Relaxed crystal structures

SrV2O6 (Pnma), relaxed in r2SCAN:
{"group": "Pnma", "cell": {"a": 9.688, "b": 3.645, "c": 12.72}, "sites": [["Sr", "4c", 0.1338, 0.25, 0.1175], ["V", "4c", 0.0025, 0.25, 0.6327], ["V", "4c", 0.2427, 0.25, 0.4065], ["O", "4c", 0.0336, 0.25, 0.4036], ["O", "4c", 0.171, 0.25, 0.6082], ["O", "4c", 0.2818, 0.25, 0.284], ["O", "4c", 0.308, 0.25, 0.9306], ["O", "4c", 0.3927, 0.25, 0.4749], ["O", "4c", 0.4744, 0.25, 0.7399]]}

BaV2O6 (Pnma), relaxed in r2SCAN:
{"group": "Pnma", "cell": {"a": 9.793, "b": 3.696, "c": 13.594}, "sites": [["Ba", "4c", 0.1348, 0.25, 0.124], ["V", "4c", -0.0054, 0.25, 0.629], ["V", "4c", 0.2445, 0.25, 0.4083], ["O", "4c", 0.0401, 0.25, 0.4034], ["O", "4c", 0.1612, 0.25, 0.606], ["O", "4c", 0.2933, 0.25, 0.2954], ["O", "4c", 0.3058, 0.25, 0.9301], ["O", "4c", 0.3877, 0.25, 0.4776], ["O", "4c", 0.47, 0.25, 0.7518]]}

RaV2O6 (Pnma), relaxed in r2SCAN:
{"group": "Pnma", "cell": {"a": 9.799, "b": 3.726, "c": 14.1}, "sites": [["Ra", "4c", 0.1337, 0.25, 0.1282], ["V", "4c", -0.0101, 0.25, 0.627], ["V", "4c", 0.2467, 0.25, 0.4103], ["O", "4c", 0.0441, 0.25, 0.4031], ["O", "4c", 0.1562, 0.25, 0.6043], ["O", "4c", 0.3019, 0.25, 0.3026], ["O", "4c", 0.3036, 0.25, 0.9304], ["O", "4c", 0.3861, 0.25, 0.4802], ["O", "4c", 0.4667, 0.25, 0.7581]]}

MgV2O6 (Pnma), relaxed in r2SCAN:
{"group": "Pnma", "cell": {"a": 10.137, "b": 3.555, "c": 10.718}, "sites": [["Mg", "4c", 0.0797, 0.25, 0.1133], ["V", "4c", 0.0119, 0.25, 0.6313], ["V", "4c", 0.2353, 0.25, 0.4074], ["O", "4c", 0.0268, 0.25, 0.41], ["O", "4c", 0.17, 0.25, 0.6084], ["O", "4c", 0.2351, 0.25, 0.2561], ["O", "4c", 0.3095, 0.25, 0.9311], ["O", "4c", 0.3937, 0.25, 0.472], ["O", "4c", 0.4834, 0.25, 0.7139]]}

CaV2O6 (Pnma), relaxed in r2SCAN:
{"group": "Pnma", "cell": {"a": 9.58, "b": 3.606, "c": 12.034}, "sites": [["Ca", "4c", 0.1295, 0.25, 0.1123], ["V", "4c", 0.0089, 0.25, 0.6328], ["V", "4c", 0.2426, 0.25, 0.4063], ["O", "4c", 0.0287, 0.25, 0.4066], ["O", "4c", 0.1798, 0.25, 0.6074], ["O", "4c", 0.2715, 0.25, 0.275], ["O", "4c", 0.3072, 0.25, 0.9316], ["O", "4c", 0.3988, 0.25, 0.473], ["O", "4c", 0.4781, 0.25, 0.7324]]}

CdV2O6 (Pnma), relaxed in r2SCAN:
{"group": "Pnma", "cell": {"a": 9.824, "b": 3.583, "c": 11.577}, "sites": [["Cd", "4c", 0.1086, 0.25, 0.1142], ["V", "4c", 0.0127, 0.25, 0.6319], ["V", "4c", 0.2363, 0.25, 0.4069], ["O", "4c", 0.0267, 0.25, 0.407], ["O", "4c", 0.1772, 0.25, 0.604], ["O", "4c", 0.2564, 0.25, 0.2684], ["O", "4c", 0.3122, 0.25, 0.9286], ["O", "4c", 0.3944, 0.25, 0.4726], ["O", "4c", 0.4864, 0.25, 0.7258]]}
